Relaxed structures from a DFT study of these cases:
- an O vacancy with added 2 H near the interface of monoclinic HfO2(001) on amorphous SiO2
- an O vacancy near the interface of monoclinic HfO2(001) on amorphous SiO2

They can include metastable forms and reference structures, such as a clean host or a free molecule. Learned potentials proposed many of the starting structures, and made any amorphous part.

A periodic cell (H2Hf50O177Si39), relaxed in r2SCAN:
268
Lattice="11.4649 0 0 0.1224 11.5557 0 0 0 26.6217" pbc="T T T"
O 0.525 4.09 0.04
O 10.482 1.847 0.09
O 2.867 8.654 0.078
O 7.922 8.841 0.103
O 3.439 11.332 0.075
O 1.161 6.739 0.184
O 6.138 4.174 0.299
O 2.771 2.307 0.506
O 9.638 5.307 0.519
O 0.575 9.322 0.501
O 7.44 0.258 0.621
Hf 5.665 11.412 0.684
O 5.441 7.016 0.77
Hf 3.526 6.789 0.944
Hf 9.982 9.033 0.962
Hf 0.769 2.248 1.213
Hf 7.748 4.508 1.234
Hf 9.112 0.807 1.392
Hf 4.715 3.204 1.384
Hf 2.4 10.114 1.536
Hf 0.126 5.592 1.567
O 3.598 4.907 1.741
Hf 6.813 7.997 1.679
O 1.18 0.329 1.759
O 8.296 2.705 1.796
O 5.844 9.735 1.881
O 10.621 7.365 1.977
O 5.467 1.464 2.361
O 10.12 10.71 2.384
O 0.91 3.788 2.536
O 7.743 6.18 2.457
O 3.289 8.371 2.551
O 10.805 1.767 2.729
O 8.61 8.689 2.708
O 6.289 4.046 2.825
O 1.679 6.295 2.787
O 3.854 10.988 2.762
O 3.549 2.879 3.24
O 10.325 5.133 3.221
O 8.138 0.586 3.28
O 1.246 9.758 3.259
O 5.902 7.6 3.521
Hf 0.211 0.025 3.643
Hf 7.13 2.315 3.688
Hf 2.611 4.641 3.69
Hf 9.491 6.985 3.685
Hf 4.829 9.368 3.741
Hf 3.966 1.072 4.03
Hf 1.771 7.945 4.106
Hf 8.662 10.329 4.078
Hf 10.848 3.371 4.153
Hf 6.313 5.698 4.187
O 1.929 0.818 4.392
O 6.649 10.061 4.438
O 8.841 3.067 4.496
O 4.318 5.42 4.472
O 11.216 7.591 4.531
O 5.862 1.336 5.035
O 10.543 10.57 5.03
O 1.304 3.656 5.097
O 8.223 5.956 5.109
O 3.635 8.269 5.14
O 11.14 1.488 5.325
O 8.936 8.411 5.35
O 4.368 10.748 5.332
O 6.592 3.807 5.395
O 2.045 6.095 5.377
O 3.587 2.048 5.921
O 1.349 8.99 5.893
O 8.275 11.306 5.921
O 10.486 4.389 5.959
O 5.966 6.582 6.126
Hf 1.577 1.774 6.289
Hf 10.849 8.637 6.32
Hf 6.276 10.984 6.282
Hf 8.473 4.069 6.354
Hf 3.905 6.356 6.378
Hf 9.91 0.426 6.697
Hf 5.295 2.784 6.736
Hf 7.724 7.392 6.732
Hf 3.076 9.686 6.709
Hf 0.777 5.078 6.788
O 2.12 11.478 7.015
O 8.964 2.239 7.115
O 4.345 4.545 7.134
O 6.662 9.126 7.088
O 11.273 6.864 7.191
O 10.876 10.28 7.633
O 6.191 1.05 7.664
O 1.629 3.367 7.726
O 4.015 7.984 7.741
O 8.514 5.676 7.773
O 0.081 1.299 7.941
O 4.735 10.576 7.922
O 7.011 3.593 8.002
O 2.421 5.956 7.978
O 9.314 8.212 8.002
O 8.822 0.077 8.508
O 1.997 9.36 8.46
O 4.303 2.484 8.592
O 11.13 4.737 8.617
Hf 7.918 1.855 8.89
O 6.83 7.169 8.889
Hf 5.534 8.932 8.938
Hf 1.08 11.141 8.868
Hf 3.317 4.259 9.071
Hf 10.217 6.534 9.053
Hf 4.692 0.644 9.292
Hf 9.388 9.833 9.345
Hf 0.156 2.921 9.376
Hf 2.476 7.59 9.408
H 7.462 7.696 9.428
Hf 7.11 5.096 9.493
O 2.708 0.285 9.667
O 5.119 5.079 9.74
O 7.367 9.521 9.689
O 0.459 7.237 9.835
O 9.624 2.442 9.856
O 6.616 0.788 10.247
O 11.242 10.154 10.191
O 2.002 3.135 10.32
O 4.383 7.854 10.352
O 0.442 0.987 10.545
O 8.96 5.416 10.473
O 2.617 5.831 10.518
O 5.131 10.296 10.511
O 7.312 3.247 10.559
O 9.628 7.934 10.684
O 4.347 1.656 11.117
O 2.067 8.89 11.081
O 8.952 10.906 11.14
O 11.262 3.87 11.245
Hf 2.289 1.199 11.536
Hf 9.278 3.616 11.612
Hf 4.578 5.85 11.563
Hf 7.06 10.365 11.604
Hf 0.104 8.238 11.69
Hf 6.178 2.045 11.789
Hf 10.74 11.511 11.825
Hf 3.817 9.439 11.88
Hf 1.731 4.596 11.976
O 7.436 8.601 12.266
Hf 8.421 6.93 12.366
O 3.071 11.163 12.372
O 1.442 6.973 12.632
O 10.985 9.813 12.71
O 9.627 1.651 12.796
O 5.164 3.817 12.81
O 7.254 0.588 12.897
O 2.609 2.804 12.882
O 3.968 7.774 13.038
O 0.696 0.637 13.124
O 7.544 3.014 13.114
O 10.474 6.954 13.074
O 5.499 10.424 13.098
O 9.409 4.792 13.193
H 5.985 4.022 13.322
O 3.274 5.43 13.293
O 0.595 4.739 13.632
Si 2.704 6.923 13.627
O 4.813 1.471 13.681
Si 8.255 1.662 13.677
Si 3.985 2.906 13.68
Si 10.696 5.503 13.912
O 8.092 6.896 14.342
O 1.603 9.813 14.28
Si 5.193 11.463 14.291
Si 0.859 11.287 14.456
O 2.302 7.402 15.133
O 3.977 10.876 15.136
O 10.817 11.05 15.062
O 3.814 3.396 15.154
O 8.217 1.618 15.301
O 6.181 0.148 15.429
O 10.53 5.412 15.531
O 8.945 9.132 15.495
Si 1.581 8.79 15.557
O 1.6 0.436 15.659
Si 8.251 7.66 15.735
O 11.484 8.631 15.921
Si 10.334 9.787 15.977
Si 6.902 1.321 16.261
Si 2.914 11.094 16.318
O 5.996 2.68 16.415
O 6.796 7.842 16.397
Si 4.613 3.539 16.545
O 4.799 5.127 16.745
O 2.358 9.615 16.738
O 9.082 6.914 16.941
Si 10.32 5.882 17.057
O 10.197 10.333 17.477
O 3.457 0.326 17.551
O 3.583 2.981 17.638
O 0.191 6.619 17.602
O 4.597 7.689 17.631
O 7.204 0.761 17.746
Si 6.108 8.296 17.767
Si 4.228 6.127 17.9
O 6.333 9.884 17.875
O 2.651 5.965 18.109
O 10.061 4.711 18.202
Si 3.099 1.658 18.412
O 1.517 1.66 18.692
Si 7.043 11.046 18.748
Si 1.251 6.37 18.785
Si 10.078 10.563 19.058
O 5.012 5.631 19.224
O 6.682 7.67 19.165
O 8.484 10.651 19.396
O 10.75 0.352 19.457
O 3.975 1.662 19.748
Si 10.74 4.386 19.672
O 0.689 5.18 19.726
O 1.426 7.709 19.658
Si 0.395 1.454 19.849
O 10.799 9.348 19.859
O 5.96 11.329 19.915
O 11.037 2.83 19.958
Si 6.166 6.409 20.035
O 7.406 5.432 20.315
Si 0.771 8.915 20.484
O 1.844 10.141 20.463
Si 4.842 0.741 20.737
O 9.819 4.855 20.926
O 1.2 1.012 21.21
O 5.871 1.688 21.533
O 5.474 6.804 21.458
Si 8.351 5.006 21.554
Si 2.207 11.245 21.61
O 3.82 11.524 21.624
O 5.234 4.176 21.97
O 0.551 8.489 22.037
O 7.768 3.589 22.155
Si 6.266 2.993 22.378
Si 5.039 5.684 22.545
O 8.305 6.189 22.688
O 1.695 10.62 23.037
O 3.546 5.82 23.087
Si 0.728 9.336 23.402
O 6.004 5.819 23.838
O 6.069 2.487 23.914
O 10.75 9.806 23.936
Si 7.39 6.603 23.983
O 7.101 8.165 24.248
O 10.119 0.703 24.315
O 11.229 2.99 24.401
O 1.703 4.688 24.351
O 8.258 10.417 24.49
O 3.528 1.444 24.58
Si 3.215 5.184 24.55
O 1.318 8.404 24.583
O 10.7 5.507 24.746
Si 9.789 10.768 24.788
Si 4.807 2.441 24.902
O 4.137 3.899 24.932
Si 0.325 4.365 25.051
Si 11.082 1.616 25.191
O 8.133 6.025 25.309
Si 7.255 9.415 25.289
O 1.118 1.076 25.654
O 3.448 6.239 25.694
O 5.924 10.203 25.715
Si 9.678 6.222 25.769
Si 2.751 1.104 25.966
O 10.125 7.735 25.988
Si 1.366 8.226 26.182
O 5.209 1.837 26.372
O 9.96 10.774 26.406

A periodic cell (H2Hf50O177Si39, charge +4), relaxed in r2SCAN:
268
Lattice="11.4649 0 0 0.1224 11.5557 0 0 0 26.6217" pbc="T T T"
O 0.535 4.082 0.016
O 10.479 1.845 0.063
O 2.896 8.642 0.053
O 7.95 8.866 0.108
O 3.436 11.317 0.072
O 1.201 6.733 0.2
O 6.101 4.156 0.269
O 2.775 2.29 0.485
O 0.6 9.308 0.468
O 7.443 0.272 0.594
O 9.665 5.287 0.558
Hf 5.676 11.402 0.613
O 5.511 7.007 0.706
Hf 3.597 6.789 0.858
Hf 10.008 9.025 0.93
Hf 0.774 2.245 1.163
Hf 7.725 4.518 1.175
Hf 9.12 0.801 1.345
Hf 4.689 3.19 1.33
Hf 0.143 5.59 1.54
Hf 2.401 10.097 1.498
Hf 6.84 8.011 1.646
O 3.601 4.929 1.744
O 1.181 0.316 1.754
O 8.283 2.713 1.78
O 5.85 9.74 1.879
O 10.648 7.371 2.001
O 5.468 1.475 2.359
O 10.124 10.713 2.385
O 0.915 3.779 2.515
O 7.759 6.176 2.454
O 3.285 8.36 2.545
O 10.81 1.766 2.71
O 8.62 8.684 2.717
O 6.287 4.058 2.791
O 3.838 10.973 2.769
O 1.642 6.275 2.852
O 3.516 2.853 3.197
O 10.336 5.128 3.235
O 1.23 9.735 3.239
O 8.126 0.57 3.258
O 5.875 7.58 3.47
Hf 0.209 0.003 3.587
Hf 7.126 2.308 3.61
Hf 2.633 4.632 3.642
Hf 9.507 6.974 3.663
Hf 4.828 9.352 3.7
Hf 3.973 1.062 3.975
Hf 8.659 10.323 4.045
Hf 10.869 3.364 4.09
Hf 6.326 5.702 4.125
Hf 1.774 7.947 4.079
O 1.931 0.79 4.403
O 8.86 3.037 4.49
O 4.328 5.384 4.497
O 6.654 10.022 4.464
O 11.228 7.572 4.57
O 5.859 1.314 5.027
O 10.538 10.546 5.034
O 1.304 3.646 5.091
O 8.223 5.928 5.129
O 3.644 8.249 5.154
O 11.138 1.472 5.32
O 4.367 10.732 5.339
O 6.592 3.784 5.351
O 2.07 6.088 5.435
O 8.938 8.392 5.378
O 3.583 2.088 5.878
O 10.508 4.402 5.949
O 1.363 9.024 5.894
O 8.279 11.325 5.921
O 5.971 6.627 6.049
Hf 1.591 1.745 6.222
Hf 6.282 10.975 6.25
Hf 8.5 4.051 6.258
Hf 3.947 6.372 6.339
Hf 10.854 8.689 6.262
Hf 5.312 2.75 6.646
Hf 9.905 0.441 6.654
Hf 0.796 5.058 6.715
Hf 3.107 9.681 6.691
Hf 7.715 7.358 6.752
O 8.974 2.243 7.146
O 6.753 9.143 7.146
O 2.142 11.478 7.051
O 4.411 4.564 7.197
O 11.353 6.896 7.221
O 10.868 10.321 7.641
O 6.198 1.07 7.665
O 1.665 3.392 7.724
O 8.603 5.65 7.822
O 4.006 7.987 7.77
O 0.088 1.335 7.947
O 7.003 3.608 7.915
O 4.787 10.528 7.931
O 9.365 8.217 8.049
O 2.459 5.934 8.068
O 8.8 0.081 8.542
O 4.257 2.436 8.525
O 1.992 9.328 8.489
O 11.12 4.726 8.616
O 6.62 7 8.69
Hf 7.877 1.854 8.845
Hf 1.066 11.145 8.838
Hf 3.282 4.177 8.923
Hf 10.342 6.562 8.919
Hf 5.671 8.8 8.903
Hf 4.659 0.599 9.249
Hf 7.034 5.129 9.245
Hf 9.38 9.869 9.318
Hf 0.122 2.902 9.353
Hf 2.506 7.614 9.365
O 2.681 0.244 9.685
O 7.417 9.43 9.82
O 9.586 2.505 9.876
O 0.563 7.173 9.886
O 5.136 4.952 9.988
O 11.243 10.118 10.206
O 6.555 0.74 10.283
O 1.945 3.169 10.333
O 4.42 7.669 10.432
O 0.41 1.002 10.547
O 7.268 3.23 10.471
O 5.115 10.187 10.51
O 2.736 5.551 10.673
O 8.389 5.523 10.798
O 9.772 7.819 10.816
O 4.289 1.648 11.046
O 2.147 8.873 11.101
O 8.946 10.876 11.188
O 11.135 3.999 11.255
Hf 2.29 1.186 11.526
Hf 7.012 10.537 11.514
Hf 9.129 3.584 11.599
Hf 4.392 5.906 11.623
Hf 0.24 8.318 11.688
Hf 6.073 2.203 11.782
Hf 10.737 11.528 11.846
Hf 3.866 9.465 11.944
Hf 1.464 4.517 12.081
Hf 8.796 6.925 12.31
O 7.332 8.455 12.416
O 3.101 11.159 12.385
O 4.967 3.881 12.52
O 1.421 6.89 12.611
O 10.974 9.807 12.705
O 7.197 0.701 12.844
O 9.601 1.703 12.759
O 2.518 2.856 12.854
O 7.576 3.114 13.041
O 3.967 7.66 13.033
O 0.705 0.605 13.113
O 9.347 4.998 13.131
O 5.556 10.443 13.106
O 3.173 5.368 13.3
H 6.919 8.498 13.292
O 10.509 7.072 13.366
O 4.781 1.567 13.588
Si 3.974 3.062 13.577
Si 8.219 1.732 13.651
Si 2.65 6.874 13.669
O 0.461 4.714 13.751
Si 10.604 5.527 14.075
Si 5.071 0.021 14.254
O 1.599 9.774 14.265
O 8.026 6.817 14.536
Si 0.869 11.266 14.466
H 7.675 5.939 14.746
O 10.813 11.03 15.034
O 3.849 3.485 15.077
O 2.271 7.385 15.141
O 3.973 10.965 15.066
O 8.206 1.707 15.26
O 6.187 0.25 15.374
O 9.016 9.048 15.415
O 10.297 5.312 15.633
Si 1.615 8.807 15.6
O 1.587 0.414 15.664
Si 8.308 7.707 15.97
O 11.534 8.673 16.025
Si 10.354 9.797 15.999
Si 6.898 1.406 16.254
Si 2.959 11.141 16.315
O 6.006 2.766 16.374
Si 4.608 3.606 16.501
O 6.829 7.862 16.506
O 4.802 5.196 16.71
O 2.471 9.628 16.705
O 9.167 6.962 17.102
Si 10.331 5.819 17.192
O 3.493 0.389 17.525
O 0.304 6.451 17.521
O 10.06 10.335 17.459
O 3.574 3.022 17.569
O 7.204 0.82 17.714
O 4.617 7.725 17.684
Si 4.297 6.144 17.948
Si 6.102 8.364 17.876
O 6.364 9.943 17.851
O 2.736 5.951 18.211
O 10.031 4.713 18.341
Si 3.115 1.721 18.403
O 1.535 1.702 18.68
Si 7.041 11.121 18.749
Si 1.296 6.329 18.809
Si 10.053 10.605 19.059
O 5.18 5.63 19.191
O 6.71 7.759 19.25
O 10.784 0.374 19.361
O 8.471 10.743 19.418
O 1.356 7.726 19.584
O 3.995 1.738 19.731
Si 0.417 1.455 19.84
Si 10.772 4.376 19.796
O 0.72 5.17 19.769
O 10.772 9.379 19.831
O 5.923 11.372 19.869
O 11.054 2.818 20.014
Si 6.252 6.443 20.087
O 7.525 5.52 20.378
O 1.837 10.123 20.437
Si 0.741 8.921 20.458
Si 4.829 0.779 20.725
O 9.894 4.855 21.062
O 1.195 0.983 21.195
O 5.881 1.681 21.536
O 5.496 6.805 21.478
Si 8.403 5.005 21.638
Si 2.208 11.222 21.589
O 3.81 11.538 21.583
O 5.271 4.176 21.943
O 0.524 8.478 22.006
O 7.793 3.574 22.161
Si 6.289 2.987 22.369
Si 5.052 5.668 22.541
O 8.335 6.141 22.814
O 3.545 5.784 23.045
O 1.708 10.586 23.018
Si 0.739 9.305 23.378
O 6.071 2.494 23.91
O 5.979 5.785 23.868
O 10.777 9.774 23.962
Si 7.367 6.549 24.06
O 10.125 0.682 24.291
O 1.67 4.734 24.323
O 7.106 8.119 24.292
O 11.246 2.973 24.371
Si 3.201 5.16 24.502
O 8.274 10.394 24.477
O 3.532 1.4 24.554
O 1.336 8.357 24.554
O 10.648 5.469 24.748
Si 9.804 10.752 24.77
Si 4.796 2.42 24.867
O 4.083 3.859 24.925
Si 0.309 4.356 25.021
Si 11.083 1.603 25.157
Si 7.276 9.397 25.273
O 8.082 5.984 25.428
O 3.47 6.216 25.649
O 1.115 1.069 25.661
O 5.936 10.178 25.698
Si 9.659 6.185 25.793
Si 2.752 1.082 25.937
O 10.123 7.695 26.011
Si 1.395 8.205 26.148
O 5.197 1.813 26.349
O 9.966 10.775 26.402

A periodic cell (H2Hf50O177Si39, charge +4), relaxed in HSE06:
268
Lattice="11.4649 0 0 0.1224 11.5557 0 0 0 26.6217" pbc="T T T"
O 10.495 1.84 0.048
O 0.543 4.081 0.001
O 2.905 8.647 0.043
O 7.975 8.876 0.099
O 3.454 11.319 0.068
O 6.097 4.151 0.248
O 1.23 6.733 0.214
O 2.782 2.293 0.473
O 0.613 9.305 0.462
O 7.458 0.291 0.559
O 9.682 5.276 0.557
Hf 5.701 11.41 0.584
O 5.522 7.034 0.683
Hf 3.612 6.798 0.839
Hf 10.026 9.026 0.924
Hf 0.785 2.245 1.148
Hf 7.721 4.525 1.144
Hf 9.128 0.808 1.33
Hf 4.69 3.2 1.318
Hf 0.15 5.592 1.533
Hf 2.411 10.105 1.492
Hf 6.852 8.025 1.629
O 1.197 0.323 1.747
O 3.615 4.945 1.739
O 8.289 2.72 1.753
O 5.869 9.764 1.869
O 10.661 7.375 1.993
O 5.47 1.487 2.34
O 7.76 6.19 2.412
O 10.132 10.719 2.376
O 0.922 3.786 2.498
O 3.29 8.373 2.534
O 10.827 1.767 2.695
O 8.634 8.688 2.722
O 6.303 4.068 2.761
O 1.646 6.28 2.848
O 3.843 10.978 2.768
O 8.128 0.57 3.226
O 3.527 2.869 3.182
O 10.354 5.142 3.223
O 1.243 9.75 3.23
O 5.875 7.593 3.433
Hf 0.225 0.011 3.581
Hf 7.138 2.314 3.575
Hf 2.637 4.644 3.63
Hf 9.527 6.982 3.655
Hf 4.846 9.369 3.679
Hf 3.975 1.077 3.96
Hf 8.683 10.339 4.042
Hf 10.881 3.371 4.071
Hf 6.336 5.719 4.087
Hf 1.778 7.956 4.064
O 1.939 0.817 4.394
O 8.869 3.042 4.454
O 4.336 5.4 4.482
O 6.675 10.016 4.471
O 11.236 7.598 4.565
O 5.863 1.339 5.004
O 10.55 10.584 5.034
O 1.31 3.668 5.074
O 8.216 5.959 5.063
O 3.651 8.279 5.136
O 11.156 1.501 5.319
O 6.601 3.807 5.311
O 4.392 10.755 5.322
O 2.077 6.113 5.418
O 8.982 8.418 5.42
O 3.595 2.107 5.863
O 10.511 4.409 5.907
O 1.378 9.025 5.884
O 8.29 11.38 5.881
O 5.983 6.679 6.004
Hf 1.603 1.793 6.206
Hf 8.51 4.076 6.206
Hf 6.303 11.014 6.227
Hf 3.962 6.398 6.294
Hf 10.894 8.657 6.3
Hf 9.914 0.466 6.636
Hf 5.326 2.785 6.616
Hf 0.762 5.11 6.708
Hf 7.716 7.393 6.729
Hf 3.122 9.719 6.661
O 2.128 11.501 7.025
O 9.01 2.283 7.134
O 4.435 4.603 7.178
O 11.254 6.87 7.216
O 6.814 9.216 7.176
O 6.197 1.108 7.639
O 1.667 3.428 7.706
O 8.571 5.692 7.678
O 4.031 8.026 7.75
O 10.851 10.335 7.663
O 7.027 3.625 7.859
O 4.798 10.558 7.914
O 0.097 1.343 7.969
O 2.472 5.968 8.013
O 9.352 8.207 8.219
O 1.992 9.357 8.434
O 8.765 0.117 8.492
O 4.282 2.491 8.507
O 11.126 4.736 8.59
O 6.639 7.055 8.649
Hf 7.917 1.929 8.838
Hf 1.088 11.167 8.805
Hf 3.29 4.217 8.887
Hf 5.723 8.848 8.897
Hf 10.214 6.49 9.053
Hf 4.693 0.65 9.202
Hf 7.067 5.16 9.159
Hf 2.569 7.628 9.272
Hf 9.352 9.956 9.311
Hf 0.107 2.934 9.355
O 2.682 0.336 9.62
O 0.541 7.266 9.776
O 9.591 2.507 9.905
O 7.434 9.467 9.899
O 5.136 5.023 9.967
O 6.577 0.862 10.247
O 1.96 3.211 10.31
O 8.75 5.422 10.283
O 11.249 10.157 10.264
O 7.241 3.362 10.431
O 4.481 7.735 10.41
O 5.147 10.282 10.492
O 0.402 1.028 10.633
O 2.722 5.647 10.621
O 2.246 8.923 10.947
O 4.307 1.664 11.021
O 11.168 4.037 11.214
O 8.963 10.972 11.164
O 9.894 7.65 11.251
Hf 0.362 8.433 11.427
Hf 2.342 1.254 11.459
Hf 9.141 3.836 11.535
Hf 7.004 10.688 11.519
Hf 4.386 5.977 11.58
Hf 6.08 2.335 11.74
Hf 10.591 0.063 11.922
Hf 3.892 9.545 11.907
Hf 1.454 4.558 12.057
O 2.931 11.149 12.311
O 4.934 3.973 12.49
O 1.3 7.015 12.585
O 7.151 0.807 12.821
O 9.597 1.675 12.796
O 2.518 2.889 12.827
O 7.536 9.032 12.804
O 10.688 9.6 12.779
O 7.584 3.193 12.963
O 3.871 7.753 12.982
O 5.437 10.584 13.082
O 9.45 4.875 13.224
O 3.117 5.462 13.22
Hf 9.4 8.091 13.156
O 0.543 0.486 13.287
H 6.913 9.026 13.539
O 4.777 1.688 13.564
Si 8.203 1.828 13.614
Si 3.955 3.16 13.558
Si 2.563 6.949 13.612
O 0.561 4.647 13.773
O 10.612 6.904 14.145
Si 5.003 0.16 14.237
Si 10.641 5.274 14.258
H 8.179 5.871 14.265
O 1.463 9.739 14.354
O 7.976 6.803 14.477
Si 0.731 11.199 14.647
O 3.842 3.607 15.05
O 3.83 11.239 15.014
O 2.254 7.377 15.124
O 8.134 1.786 15.221
O 10.688 10.886 15.203
O 6.132 0.287 15.356
O 9.145 8.784 15.418
Si 1.654 8.782 15.677
O 10.328 4.733 15.756
O 1.417 0.318 15.87
Si 8.332 7.439 15.993
Si 6.857 1.449 16.229
Si 10.354 9.645 16.19
O 0.189 8.693 16.342
O 5.941 2.782 16.386
Si 2.93 11.17 16.354
Si 4.561 3.646 16.501
O 6.933 7.813 16.594
O 2.656 9.591 16.655
O 4.759 5.215 16.783
O 9.195 6.604 17.023
Si 10.344 5.447 17.213
O 3.504 3.022 17.523
O 0.306 6.137 17.488
O 3.445 0.398 17.581
O 9.813 10.088 17.598
O 7.202 0.831 17.666
O 4.685 7.732 17.74
Si 6.175 8.349 17.932
O 6.44 9.925 17.873
Si 4.306 6.17 18.027
O 2.748 6.026 18.338
Si 3.061 1.757 18.413
O 10.012 4.492 18.469
O 1.483 1.754 18.689
Si 7.023 11.172 18.738
Si 1.232 6.208 18.826
Si 9.96 10.592 19.145
O 10.786 0.329 19.207
O 5.212 5.643 19.245
O 6.772 7.755 19.311
O 1.05 7.63 19.532
O 8.412 10.882 19.526
Si 0.386 1.377 19.828
O 3.92 1.802 19.754
O 0.736 5.03 19.813
O 5.842 11.441 19.776
Si 10.781 4.251 19.912
O 10.661 9.433 20.013
Si 6.298 6.438 20.134
O 11.023 2.696 20.187
O 7.564 5.504 20.413
O 1.823 9.946 20.424
Si 0.634 8.835 20.494
Si 4.767 0.798 20.693
O 1.155 0.809 21.137
O 9.919 4.802 21.154
O 5.816 1.668 21.538
O 5.545 6.806 21.521
Si 2.2 11.082 21.536
O 3.781 11.469 21.501
Si 8.412 4.96 21.68
O 5.287 4.181 21.957
O 0.489 8.373 22.039
O 7.784 3.522 22.155
Si 6.273 2.963 22.365
Si 5.067 5.666 22.564
O 8.331 6.085 22.859
O 3.552 5.786 23.035
O 1.733 10.479 22.983
Si 0.737 9.237 23.381
O 6.064 2.475 23.903
O 5.971 5.784 23.904
O 10.797 9.76 23.962
Si 7.366 6.531 24.089
O 10.154 0.67 24.279
O 1.661 4.751 24.303
O 7.135 8.105 24.297
O 11.266 2.963 24.359
O 3.531 1.388 24.544
Si 3.195 5.159 24.487
O 8.298 10.383 24.456
O 1.334 8.312 24.564
O 10.637 5.451 24.745
Si 9.824 10.744 24.759
Si 4.786 2.414 24.853
O 4.067 3.847 24.891
Si 0.312 4.35 25.01
Si 11.101 1.596 25.148
Si 7.301 9.395 25.262
O 8.082 5.976 25.461
O 3.475 6.2 25.641
O 1.13 1.07 25.661
O 5.962 10.173 25.681
Si 9.669 6.174 25.798
Si 2.767 1.082 25.936
O 10.138 7.678 26.017
Si 1.406 8.197 26.155
O 5.185 1.814 26.335
O 9.98 10.77 26.389
